Relaxed structures from a DFT study of the etch step *WBr2 + *Br → WBr3(g) (the W is an adatom, and takes Br from the terrace) on W(110) with 3.5 Br per nm² on its terrace

They can include metastable forms and reference structures, such as a clean host or a free molecule. Learned potentials proposed many of the starting structures, and made any amorphous part.

A slab (Br6W65), relaxed in r2SCAN+rVV10 with the first 32 atoms held:
71
Lattice="10.9511 0 0 -3.6504 10.3248 0 0 0 22.5" pbc="T T F"
W 0.913 1.291 6
W 3.65 1.291 6
W 6.388 1.291 6
W 9.126 1.291 6
W 0 3.872 6
W 2.738 3.872 6
W 5.475 3.872 6
W 8.213 3.872 6
W -0.913 6.453 6
W 1.825 6.453 6
W 4.563 6.453 6
W 7.301 6.453 6
W -1.825 9.034 6
W 0.913 9.034 6
W 3.65 9.034 6
W 6.388 9.034 6
W 0 0 8.235
W 2.738 0 8.235
W 5.476 0 8.235
W 8.213 0 8.235
W -0.913 2.581 8.235
W 1.825 2.581 8.235
W 4.563 2.581 8.235
W 7.301 2.581 8.235
W -1.825 5.162 8.235
W 0.913 5.162 8.235
W 3.65 5.162 8.235
W 6.388 5.162 8.235
W -2.738 7.744 8.235
W 0 7.744 8.235
W 2.738 7.744 8.235
W 5.475 7.744 8.235
W 6.402 9.055 10.448
W 0.921 1.289 10.485
W 3.661 1.289 10.481
W 6.391 1.291 10.482
W 9.13 1.288 10.478
W 0.001 3.876 10.469
W 2.723 3.857 10.452
W 5.466 3.882 10.472
W 8.2 3.87 10.475
W 1.828 6.448 10.488
W 7.293 6.447 10.468
W -0.915 6.451 10.483
W 4.561 6.451 10.47
W -1.823 9.033 10.482
W 0.913 9.044 10.483
W 3.656 9.026 10.467
W -0.002 0.016 12.64
W 8.222 0.006 12.647
W 1.777 2.608 12.611
W 4.549 2.578 12.648
W 7.267 2.613 12.629
W -1.84 5.207 12.638
W 0.025 7.709 12.641
W -2.743 7.759 12.631
W 1.867 10.288 12.631
W -0.893 2.56 12.656
W 0.936 5.12 12.677
W 3.644 5.149 12.679
W 6.416 5.16 12.719
W 2.737 7.767 12.721
W 5.476 7.757 12.657
W -0.906 10.3 12.734
W 4.572 6.453 14.618
Br 4.342 0.957 14.777
Br 8.533 1.703 14.772
Br -0.381 6.027 14.776
Br -2.523 9.366 14.806
Br 6.481 5.122 15.482
Br 2.737 7.866 15.499

A slab (Br6W65), relaxed in r2SCAN+rVV10 with the first 32 atoms held:
71
Lattice="10.9511 0 0 -3.6504 10.3248 0 0 0 22.5" pbc="T T F"
W 0.913 1.291 6
W 3.65 1.291 6
W 6.388 1.291 6
W 9.126 1.291 6
W 0 3.872 6
W 2.738 3.872 6
W 5.475 3.872 6
W 8.213 3.872 6
W -0.913 6.453 6
W 1.825 6.453 6
W 4.563 6.453 6
W 7.301 6.453 6
W -1.825 9.034 6
W 0.913 9.034 6
W 3.65 9.034 6
W 6.388 9.034 6
W 0 0 8.235
W 2.738 0 8.235
W 5.476 0 8.235
W 8.213 0 8.235
W -0.913 2.581 8.235
W 1.825 2.581 8.235
W 4.563 2.581 8.235
W 7.301 2.581 8.235
W -1.825 5.162 8.235
W 0.913 5.162 8.235
W 3.65 5.162 8.235
W 6.388 5.162 8.235
W -2.738 7.744 8.235
W 0 7.744 8.235
W 2.738 7.744 8.235
W 5.475 7.744 8.235
W 2.724 3.851 10.446
W 0.919 1.279 10.495
W 3.659 1.282 10.485
W 6.391 1.293 10.484
W 9.126 1.286 10.47
W 0.002 3.867 10.48
W 5.482 3.879 10.465
W 8.214 3.884 10.476
W -0.91 6.445 10.477
W 1.838 6.447 10.465
W 7.298 6.45 10.47
W 4.566 6.455 10.471
W -1.824 9.028 10.485
W 0.904 9.029 10.479
W 3.655 9.037 10.486
W 6.399 9.056 10.456
W 10.893 0.044 12.65
W 1.82 2.599 12.633
W 4.554 2.584 12.623
W 7.262 2.577 12.634
W 0.92 5.155 12.647
W -2.696 7.711 12.632
W 0.051 7.733 12.609
W -0.871 2.56 12.653
W 6.404 5.138 12.716
W 3.644 5.152 12.653
W 9.09 5.208 12.653
W 2.725 7.726 12.722
W 5.464 7.742 12.665
W 1.845 10.283 12.66
W 4.613 10.304 12.67
W -0.855 10.312 12.76
W 4.565 6.433 14.616
Br -2.494 9.319 14.737
Br 6.951 0.921 14.756
Br 3.152 1.862 14.795
Br -0.58 4.278 14.765
Br 6.455 5.087 15.486
Br 2.623 7.694 15.508

A slab (Br6W65), relaxed in r2SCAN+rVV10 with the first 32 atoms held:
71
Lattice="10.9511 0 0 -3.6504 10.3248 0 0 0 22.5" pbc="T T F"
W 0.913 1.291 6
W 3.65 1.291 6
W 6.388 1.291 6
W 9.126 1.291 6
W 0 3.872 6
W 2.738 3.872 6
W 5.475 3.872 6
W 8.213 3.872 6
W -0.913 6.453 6
W 1.825 6.453 6
W 4.563 6.453 6
W 7.301 6.453 6
W -1.825 9.034 6
W 0.913 9.034 6
W 3.65 9.034 6
W 6.388 9.034 6
W 0 0 8.235
W 2.738 0 8.235
W 5.476 0 8.235
W 8.213 0 8.235
W -0.913 2.581 8.235
W 1.825 2.581 8.235
W 4.563 2.581 8.235
W 7.301 2.581 8.235
W -1.825 5.162 8.235
W 0.913 5.162 8.235
W 3.65 5.162 8.235
W 6.388 5.162 8.235
W -2.738 7.744 8.235
W 0 7.744 8.235
W 2.738 7.744 8.235
W 5.475 7.744 8.235
W 2.724 3.851 10.447
W 0.905 1.292 10.485
W 3.647 1.294 10.478
W 6.386 1.29 10.482
W 9.115 1.292 10.481
W -0.002 3.873 10.482
W 5.469 3.88 10.467
W 8.212 3.862 10.483
W -0.911 6.455 10.483
W 1.832 6.459 10.469
W 4.565 6.455 10.47
W 7.298 6.458 10.488
W -1.826 9.029 10.47
W 0.926 9.036 10.475
W 3.66 9.024 10.472
W 6.403 9.049 10.452
W 8.227 0.002 12.648
W 1.828 2.564 12.641
W 4.553 2.575 12.646
W 7.259 2.618 12.631
W 0.918 5.147 12.631
W 9.101 5.197 12.642
W 0.015 7.699 12.639
W -3.603 10.298 12.611
W 1.859 10.293 12.629
W 2.718 0.021 12.655
W -0.919 2.607 12.732
W 3.65 5.149 12.657
W 6.388 5.139 12.721
W 2.709 7.746 12.72
W 5.481 7.757 12.68
W 8.189 7.785 12.677
W 4.553 6.452 14.619
Br 4.241 0.879 14.772
Br 8.436 1.623 14.777
Br 0.699 3.54 14.805
Br -1.443 6.88 14.776
Br 6.391 5.04 15.499
Br 2.645 7.783 15.483

A slab (Br6W65), relaxed in r2SCAN+rVV10 with the first 32 atoms held:
71
Lattice="10.9511 0 0 -3.6504 10.3248 0 0 0 25" pbc="T T F"
W 0.913 1.291 6
W 3.65 1.291 6
W 6.388 1.291 6
W 9.126 1.291 6
W 0 3.872 6
W 2.738 3.872 6
W 5.475 3.872 6
W 8.213 3.872 6
W -0.913 6.453 6
W 1.825 6.453 6
W 4.563 6.453 6
W 7.301 6.453 6
W -1.825 9.034 6
W 0.913 9.034 6
W 3.65 9.034 6
W 6.388 9.034 6
W 0 0 8.235
W 2.738 0 8.235
W 5.476 0 8.235
W 8.213 0 8.235
W -0.913 2.581 8.235
W 1.825 2.581 8.235
W 4.563 2.581 8.235
W 7.301 2.581 8.235
W -1.825 5.162 8.235
W 0.913 5.162 8.235
W 3.65 5.162 8.235
W 6.388 5.162 8.235
W -2.738 7.744 8.235
W 0 7.744 8.235
W 2.738 7.744 8.235
W 5.475 7.744 8.235
W 2.724 3.851 10.446
W 0.919 1.279 10.496
W 3.659 1.282 10.486
W 6.391 1.293 10.485
W 9.125 1.286 10.47
W 0.002 3.867 10.481
W 5.482 3.879 10.465
W 8.214 3.885 10.477
W -0.91 6.445 10.477
W 1.839 6.447 10.465
W 4.566 6.455 10.471
W 7.299 6.45 10.47
W -1.824 9.028 10.485
W 0.904 9.029 10.479
W 3.655 9.037 10.487
W 6.399 9.055 10.457
W 1.819 2.598 12.633
W 4.555 2.586 12.623
W 7.262 2.577 12.634
W 0.921 5.155 12.647
W -2.696 7.711 12.632
W 0.051 7.733 12.609
W 10.893 0.044 12.65
W -0.871 2.56 12.654
W 6.404 5.138 12.717
W 3.644 5.152 12.653
W 9.089 5.209 12.653
W 2.726 7.727 12.722
W 5.465 7.741 12.665
W 1.844 10.283 12.662
W 4.613 10.304 12.67
W -0.855 10.311 12.759
W 4.565 6.432 14.618
Br -2.492 9.316 14.739
Br 6.953 0.922 14.756
Br 3.154 1.86 14.794
Br -0.58 4.28 14.764
Br 6.456 5.088 15.487
Br 2.624 7.697 15.508

A slab (Br3W64), relaxed in r2SCAN+rVV10 with the first 32 atoms held:
67
Lattice="10.9511 0 0 -3.6504 10.3248 0 0 0 25" pbc="T T F"
W 0.913 1.291 6
W 3.65 1.291 6
W 6.388 1.291 6
W 9.126 1.291 6
W 0 3.872 6
W 2.738 3.872 6
W 5.475 3.872 6
W 8.213 3.872 6
W -0.913 6.453 6
W 1.825 6.453 6
W 4.563 6.453 6
W 7.301 6.453 6
W -1.825 9.034 6
W 0.913 9.034 6
W 3.65 9.034 6
W 6.388 9.034 6
W 0 0 8.235
W 2.738 0 8.235
W 5.476 0 8.235
W 8.213 0 8.235
W -0.913 2.581 8.235
W 1.825 2.581 8.235
W 4.563 2.581 8.235
W 7.301 2.581 8.235
W -1.825 5.162 8.235
W 0.913 5.162 8.235
W 3.65 5.162 8.235
W 6.388 5.162 8.235
W -2.738 7.744 8.235
W 0 7.744 8.235
W 2.738 7.744 8.235
W 5.475 7.744 8.235
W 0.913 1.283 10.48
W 3.663 1.293 10.467
W 6.391 1.29 10.49
W 9.124 1.279 10.475
W -0.002 3.872 10.484
W 2.735 3.875 10.48
W 5.482 3.872 10.473
W 8.221 3.878 10.477
W -0.912 6.448 10.492
W 7.303 6.439 10.465
W 1.835 6.459 10.467
W 4.566 6.455 10.47
W -1.83 9.034 10.481
W 0.898 9.033 10.469
W 3.648 9.042 10.481
W 6.392 9.033 10.484
W -0.873 2.56 12.647
W 1.864 2.565 12.625
W 4.524 2.607 12.637
W 7.27 2.6 12.645
W 6.387 5.146 12.632
W 3.649 5.155 12.639
W 0.049 7.732 12.619
W 2.746 7.726 12.627
W 5.455 7.734 12.625
W 2.774 0.004 12.671
W 10.902 0.052 12.673
W 0.938 5.167 12.678
W 9.078 5.208 12.673
W -2.721 7.715 12.664
W 1.79 10.311 12.671
W 4.612 10.28 12.669
Br 6.931 0.896 14.738
Br -0.555 4.256 14.744
Br -2.369 9.423 14.734

A slab (Br3W64), relaxed in r2SCAN+rVV10 with the first 32 atoms held:
67
Lattice="10.9511 0 0 -3.6504 10.3248 0 0 0 25" pbc="T T F"
W 0.913 1.291 6
W 3.65 1.291 6
W 6.388 1.291 6
W 9.126 1.291 6
W 0 3.872 6
W 2.738 3.872 6
W 5.475 3.872 6
W 8.213 3.872 6
W -0.913 6.453 6
W 1.825 6.453 6
W 4.563 6.453 6
W 7.301 6.453 6
W -1.825 9.034 6
W 0.913 9.034 6
W 3.65 9.034 6
W 6.388 9.034 6
W 0 0 8.235
W 2.738 0 8.235
W 5.476 0 8.235
W 8.213 0 8.235
W -0.913 2.581 8.235
W 1.825 2.581 8.235
W 4.563 2.581 8.235
W 7.301 2.581 8.235
W -1.825 5.162 8.235
W 0.913 5.162 8.235
W 3.65 5.162 8.235
W 6.388 5.162 8.235
W -2.738 7.744 8.235
W 0 7.744 8.235
W 2.738 7.744 8.235
W 5.475 7.744 8.235
W 0.916 1.29 10.485
W 3.646 1.29 10.481
W 6.374 1.29 10.469
W 9.124 1.299 10.481
W -0.002 3.86 10.476
W 2.738 3.865 10.48
W 5.488 3.875 10.468
W 8.216 3.871 10.49
W -0.905 6.459 10.477
W 1.823 6.453 10.484
W 4.56 6.456 10.48
W 7.307 6.453 10.473
W -1.823 9.021 10.465
W 0.913 9.029 10.491
W 3.661 9.04 10.467
W 6.391 9.036 10.47
W 0.953 5.142 12.649
W 3.691 5.146 12.625
W 6.35 5.189 12.637
W 9.096 5.181 12.645
W 5.475 7.736 12.639
W 8.212 7.728 12.632
W 1.873 10.313 12.62
W 4.57 10.307 12.627
W 7.279 10.315 12.625
W -0.864 2.536 12.669
W 1.776 2.634 12.674
W 4.599 2.585 12.672
W 7.266 2.568 12.671
W 2.763 7.749 12.678
W -0.048 7.79 12.672
W -0.897 10.295 12.663
Br 3.107 1.673 14.734
Br 8.756 3.478 14.739
Br 1.268 6.844 14.744

A slab (Br3W64), relaxed in r2SCAN+rVV10 with the first 32 atoms held:
67
Lattice="10.9511 0 0 -3.6504 10.3248 0 0 0 25" pbc="T T F"
W 0.913 1.291 6
W 3.65 1.291 6
W 6.388 1.291 6
W 9.126 1.291 6
W 0 3.872 6
W 2.738 3.872 6
W 5.475 3.872 6
W 8.213 3.872 6
W -0.913 6.453 6
W 1.825 6.453 6
W 4.563 6.453 6
W 7.301 6.453 6
W -1.825 9.034 6
W 0.913 9.034 6
W 3.65 9.034 6
W 6.388 9.034 6
W 0 0 8.235
W 2.738 0 8.235
W 5.476 0 8.235
W 8.213 0 8.235
W -0.913 2.581 8.235
W 1.825 2.581 8.235
W 4.563 2.581 8.235
W 7.301 2.581 8.235
W -1.825 5.162 8.235
W 0.913 5.162 8.235
W 3.65 5.162 8.235
W 6.388 5.162 8.235
W -2.738 7.744 8.235
W 0 7.744 8.235
W 2.738 7.744 8.235
W 5.475 7.744 8.235
W 0.913 1.294 10.493
W 3.648 1.29 10.482
W 6.391 1.288 10.48
W 9.128 1.289 10.478
W 0.003 3.881 10.465
W 2.742 3.87 10.487
W 5.486 3.865 10.458
W 8.217 3.87 10.48
W 4.566 6.449 10.487
W -0.917 6.459 10.476
W 1.822 6.455 10.463
W 7.301 6.455 10.482
W -1.82 9.031 10.455
W 0.905 9.037 10.476
W 3.642 9.028 10.465
W 6.385 9.032 10.493
W 7.255 2.613 12.632
W -1.79 5.122 12.632
W 0.916 5.165 12.633
W 3.63 5.177 12.619
W -0.007 7.749 12.632
W 2.736 7.74 12.634
W -3.604 10.292 12.63
W 1.875 10.306 12.632
W 8.199 0 12.676
W -0.917 2.595 12.676
W 1.797 2.625 12.658
W 4.586 2.576 12.665
W 6.401 5.142 12.665
W -2.717 7.732 12.663
W 5.425 7.756 12.658
W -0.895 10.309 12.662
Br 9.703 0.882 14.743
Br 3.078 1.688 14.761
Br 6.735 6.861 14.761

A slab (Br6W65), relaxed in r2SCAN+rVV10 with the first 32 atoms held:
71
Lattice="10.9511 0 0 -3.6504 10.3248 0 0 0 25" pbc="T T F"
W 0.913 1.291 6
W 3.65 1.291 6
W 6.388 1.291 6
W 9.126 1.291 6
W 0 3.872 6
W 2.738 3.872 6
W 5.475 3.872 6
W 8.213 3.872 6
W -0.913 6.453 6
W 1.825 6.453 6
W 4.563 6.453 6
W 7.301 6.453 6
W -1.825 9.034 6
W 0.913 9.034 6
W 3.65 9.034 6
W 6.388 9.034 6
W 0 0 8.235
W 2.738 0 8.235
W 5.476 0 8.235
W 8.213 0 8.235
W -0.913 2.581 8.235
W 1.825 2.581 8.235
W 4.563 2.581 8.235
W 7.301 2.581 8.235
W -1.825 5.162 8.235
W 0.913 5.162 8.235
W 3.65 5.162 8.235
W 6.388 5.162 8.235
W -2.738 7.744 8.235
W 0 7.744 8.235
W 2.738 7.744 8.235
W 5.475 7.744 8.235
W 3.651 9.065 10.415
W 0.904 1.285 10.491
W 3.65 1.278 10.461
W 6.385 1.306 10.467
W 9.115 1.293 10.483
W -0.024 3.852 10.463
W 2.728 3.865 10.484
W 5.458 3.878 10.486
W 8.204 3.878 10.499
W -0.91 6.441 10.482
W 1.82 6.448 10.459
W 4.576 6.45 10.49
W 7.314 6.455 10.472
W -1.81 9.036 10.47
W 0.915 9.041 10.487
W 6.399 9.036 10.472
W 1.887 2.512 12.636
W 4.552 2.604 12.645
W 7.294 2.583 12.626
W 2.807 7.814 12.598
W 5.476 7.757 12.603
W -3.605 10.25 12.645
W 4.502 10.321 12.612
W 2.679 0.026 12.664
W 5.483 0.04 12.682
W 9.993 2.621 12.729
W 9.112 5.14 12.658
W 0.888 5.158 12.673
W 6.372 5.178 12.749
W 0.069 7.718 12.747
W 8.193 7.754 12.651
W 3.591 5.257 12.77
W 1.883 6.56 14.502
Br 9.557 0.684 14.722
Br 0.667 3.33 14.786
Br 4.911 4.112 14.786
Br 7.952 6.16 14.787
Br 0.288 9.639 14.81
Br 2.003 6.588 16.957

A slab (Br6W65), relaxed in r2SCAN+rVV10 with the first 32 atoms held:
71
Lattice="10.9511 0 0 -3.6504 10.3248 0 0 0 25" pbc="T T F"
W 0.913 1.291 6
W 3.65 1.291 6
W 6.388 1.291 6
W 9.126 1.291 6
W 0 3.872 6
W 2.738 3.872 6
W 5.475 3.872 6
W 8.213 3.872 6
W -0.913 6.453 6
W 1.825 6.453 6
W 4.563 6.453 6
W 7.301 6.453 6
W -1.825 9.034 6
W 0.913 9.034 6
W 3.65 9.034 6
W 6.388 9.034 6
W 0 0 8.235
W 2.738 0 8.235
W 5.476 0 8.235
W 8.213 0 8.235
W -0.913 2.581 8.235
W 1.825 2.581 8.235
W 4.563 2.581 8.235
W 7.301 2.581 8.235
W -1.825 5.162 8.235
W 0.913 5.162 8.235
W 3.65 5.162 8.235
W 6.388 5.162 8.235
W -2.738 7.744 8.235
W 0 7.744 8.235
W 2.738 7.744 8.235
W 5.475 7.744 8.235
W 3.663 9.059 10.445
W 0.923 1.288 10.46
W 3.651 1.28 10.482
W 6.367 1.296 10.481
W 9.126 1.29 10.481
W -0.027 3.858 10.456
W 2.749 3.861 10.485
W 5.468 3.878 10.485
W 8.202 3.869 10.482
W 4.568 6.448 10.463
W -0.918 6.451 10.494
W 1.829 6.451 10.462
W 7.316 6.454 10.47
W -1.823 9.027 10.475
W 0.919 9.043 10.476
W 6.399 9.034 10.47
W 2.71 0 12.649
W 8.165 0.031 12.619
W -0.859 2.558 12.626
W 1.804 2.584 12.626
W 0.909 5.103 12.626
W 6.332 5.189 12.634
W 5.529 7.737 12.631
W 8.202 7.746 12.637
W 2.754 7.772 12.612
W 4.575 2.608 12.731
W 7.34 2.573 12.655
W 9.085 5.155 12.744
W -3.611 10.322 12.67
W 1.867 10.321 12.662
W 3.566 5.197 12.785
W 0.059 7.693 12.753
W 1.832 6.491 14.511
Br 5.815 9.449 14.732
Br 4.125 0.785 14.764
Br 8.803 3.3 14.795
Br 5.064 4.315 14.807
Br -1.642 6.979 14.838
Br 1.962 6.683 16.951

A slab (Br6W65), relaxed in r2SCAN+rVV10 with the first 32 atoms held:
71
Lattice="10.9511 0 0 -3.6504 10.3248 0 0 0 25" pbc="T T F"
W 0.913 1.291 6
W 3.65 1.291 6
W 6.388 1.291 6
W 9.126 1.291 6
W 0 3.872 6
W 2.738 3.872 6
W 5.475 3.872 6
W 8.213 3.872 6
W -0.913 6.453 6
W 1.825 6.453 6
W 4.563 6.453 6
W 7.301 6.453 6
W -1.825 9.034 6
W 0.913 9.034 6
W 3.65 9.034 6
W 6.388 9.034 6
W 0 0 8.235
W 2.738 0 8.235
W 5.476 0 8.235
W 8.213 0 8.235
W -0.913 2.581 8.235
W 1.825 2.581 8.235
W 4.563 2.581 8.235
W 7.301 2.581 8.235
W -1.825 5.162 8.235
W 0.913 5.162 8.235
W 3.65 5.162 8.235
W 6.388 5.162 8.235
W -2.738 7.744 8.235
W 0 7.744 8.235
W 2.738 7.744 8.235
W 5.475 7.744 8.235
W -0.025 3.861 10.426
W 3.663 9.053 10.441
W 0.915 1.284 10.483
W 3.649 1.28 10.469
W 6.373 1.304 10.475
W 9.125 1.29 10.479
W 2.737 3.866 10.491
W 5.457 3.883 10.488
W 8.199 3.88 10.485
W -0.927 6.444 10.481
W 1.815 6.465 10.454
W 4.567 6.46 10.502
W 7.299 6.462 10.484
W -1.823 9.034 10.463
W 0.925 9.039 10.481
W 6.406 9.038 10.484
W 5.528 0.04 12.646
W 8.179 0.055 12.615
W 1.796 2.574 12.613
W 7.292 2.598 12.61
W 10.023 2.612 12.64
W 0.868 5.112 12.636
W 2.713 0.016 12.661
W 4.541 2.599 12.722
W 9.128 5.116 12.677
W 3.512 5.198 12.701
W 6.355 5.157 12.72
W 0.022 7.725 12.702
W 2.77 7.827 12.665
W 5.473 7.756 12.676
W 8.181 7.761 12.665
W -3.588 10.279 12.671
W 1.526 6.644 14.524
Br 9.676 0.919 14.723
Br 4.174 0.707 14.79
Br 4.827 4.3 14.786
Br 7.982 6.158 14.786
Br 4.222 7.847 15.05
Br 0.651 6.982 16.789

A slab (Br6W65), relaxed in r2SCAN+rVV10 with the first 32 atoms held:
71
Lattice="10.9511 0 0 -3.6504 10.3248 0 0 0 25" pbc="T T F"
W 0.913 1.291 6
W 3.65 1.291 6
W 6.388 1.291 6
W 9.126 1.291 6
W 0 3.872 6
W 2.738 3.872 6
W 5.475 3.872 6
W 8.213 3.872 6
W -0.913 6.453 6
W 1.825 6.453 6
W 4.563 6.453 6
W 7.301 6.453 6
W -1.825 9.034 6
W 0.913 9.034 6
W 3.65 9.034 6
W 6.388 9.034 6
W 0 0 8.235
W 2.738 0 8.235
W 5.476 0 8.235
W 8.213 0 8.235
W -0.913 2.581 8.235
W 1.825 2.581 8.235
W 4.563 2.581 8.235
W 7.301 2.581 8.235
W -1.825 5.162 8.235
W 0.913 5.162 8.235
W 3.65 5.162 8.235
W 6.388 5.162 8.235
W -2.738 7.744 8.235
W 0 7.744 8.235
W 2.738 7.744 8.235
W 5.475 7.744 8.235
W -0.014 3.867 10.447
W 3.664 9.043 10.432
W 0.908 1.289 10.475
W 3.646 1.288 10.475
W 6.383 1.294 10.475
W 9.125 1.297 10.484
W 2.731 3.871 10.481
W 5.461 3.87 10.463
W 8.214 3.882 10.473
W -0.915 6.442 10.503
W 1.807 6.456 10.483
W 4.565 6.464 10.472
W 7.294 6.465 10.493
W -1.818 9.039 10.477
W 0.928 9.018 10.474
W 6.399 9.039 10.48
W 2.715 0.027 12.616
W 5.502 0.031 12.615
W 8.234 0 12.6
W 1.847 2.563 12.636
W 7.268 2.596 12.637
W 9.997 2.607 12.643
W 3.649 5.142 12.641
W 6.338 5.166 12.638
W 4.545 2.591 12.661
W 0.846 5.143 12.703
W 9.139 5.112 12.685
W 5.433 7.74 12.701
W 2.763 7.796 12.666
W 8.161 7.774 12.654
W -3.606 10.286 12.683
W 0.009 7.762 12.756
W 1.578 6.701 14.599
Br 9.668 0.909 14.748
Br 7.797 6.081 14.735
Br 5.794 1.692 14.801
Br 2.407 4.252 14.961
Br 4.16 7.722 15.183
Br -0.135 8.327 15.476

A slab (Br6W65), relaxed in r2SCAN+rVV10 with the first 32 atoms held:
71
Lattice="10.9511 0 0 -3.6504 10.3248 0 0 0 25" pbc="T T F"
W 0.913 1.291 6
W 3.65 1.291 6
W 6.388 1.291 6
W 9.126 1.291 6
W 0 3.872 6
W 2.738 3.872 6
W 5.475 3.872 6
W 8.213 3.872 6
W -0.913 6.453 6
W 1.825 6.453 6
W 4.563 6.453 6
W 7.301 6.453 6
W -1.825 9.034 6
W 0.913 9.034 6
W 3.65 9.034 6
W 6.388 9.034 6
W 0 0 8.235
W 2.738 0 8.235
W 5.476 0 8.235
W 8.213 0 8.235
W -0.913 2.581 8.235
W 1.825 2.581 8.235
W 4.563 2.581 8.235
W 7.301 2.581 8.235
W -1.825 5.162 8.235
W 0.913 5.162 8.235
W 3.65 5.162 8.235
W 6.388 5.162 8.235
W -2.738 7.744 8.235
W 0 7.744 8.235
W 2.738 7.744 8.235
W 5.475 7.744 8.235
W 3.672 9.069 10.438
W 0.909 1.285 10.48
W 3.654 1.28 10.468
W 6.377 1.3 10.477
W 9.135 1.3 10.482
W -0.002 3.87 10.479
W 2.741 3.861 10.462
W 5.463 3.868 10.476
W 8.22 3.884 10.46
W 1.828 6.418 10.46
W -0.914 6.455 10.487
W 4.559 6.469 10.488
W 7.289 6.461 10.503
W -1.834 9.037 10.469
W 0.896 9.027 10.462
W 6.394 9.019 10.481
W 1.825 2.541 12.619
W 7.301 2.59 12.637
W 10 2.617 12.643
W -1.774 5.125 12.639
W 6.41 5.146 12.63
W 2.703 7.81 12.576
W -0.876 10.286 12.624
W 4.601 10.31 12.611
W 5.438 0.044 12.682
W 4.535 2.573 12.702
W 3.66 5.126 12.744
W 0.929 5.186 12.702
W -2.746 7.78 12.688
W 0.002 7.775 12.653
W 7.307 10.291 12.668
W 5.389 7.761 12.759
W 2.896 6.569 14.632
Br 6.953 0.917 14.738
Br 7.907 6.012 14.738
Br 0.336 1.702 14.757
Br 4.157 3.68 15.066
Br 0.647 5.739 15.381
Br 4.952 7.706 15.533

A slab (Br6W65), relaxed in r2SCAN+rVV10 with the first 32 atoms held:
71
Lattice="10.9511 0 0 -3.6504 10.3248 0 0 0 25" pbc="T T F"
W 0.913 1.291 6
W 3.65 1.291 6
W 6.388 1.291 6
W 9.126 1.291 6
W 0 3.872 6
W 2.738 3.872 6
W 5.475 3.872 6
W 8.213 3.872 6
W -0.913 6.453 6
W 1.825 6.453 6
W 4.563 6.453 6
W 7.301 6.453 6
W -1.825 9.034 6
W 0.913 9.034 6
W 3.65 9.034 6
W 6.388 9.034 6
W 0 0 8.235
W 2.738 0 8.235
W 5.476 0 8.235
W 8.213 0 8.235
W -0.913 2.581 8.235
W 1.825 2.581 8.235
W 4.563 2.581 8.235
W 7.301 2.581 8.235
W -1.825 5.162 8.235
W 0.913 5.162 8.235
W 3.65 5.162 8.235
W 6.388 5.162 8.235
W -2.738 7.744 8.235
W 0 7.744 8.235
W 2.738 7.744 8.235
W 5.475 7.744 8.235
W 6.389 1.285 10.442
W 3.681 9.054 10.432
W 0.904 1.283 10.486
W 3.643 1.305 10.466
W 9.132 1.298 10.483
W 0.006 3.871 10.492
W 2.725 3.859 10.473
W 5.475 3.871 10.486
W 8.221 3.871 10.477
W 1.821 6.424 10.471
W -0.901 6.456 10.478
W 4.557 6.468 10.491
W 7.285 6.455 10.482
W -1.834 9.03 10.482
W 0.908 9.032 10.465
W 6.392 9.012 10.472
W 5.471 0.032 12.612
W 8.193 0.016 12.585
W 10.92 0.005 12.647
W 4.628 2.511 12.634
W -1.813 5.149 12.635
W 6.373 5.168 12.641
W 2.71 7.819 12.606
W 8.197 7.776 12.647
W -0.887 10.297 12.632
W -0.902 2.601 12.652
W 1.844 2.559 12.715
W 7.319 2.568 12.667
W 3.655 5.117 12.731
W 0.892 5.209 12.726
W 0.025 7.757 12.678
W 5.465 7.717 12.756
W 3.027 6.581 14.646
Br 0.17 1.624 14.823
Br 3.506 3.236 14.829
Br 7.668 4.257 14.774
Br -1.312 8.681 14.791
Br 0.85 5.588 15.454
Br 5.173 7.572 15.512
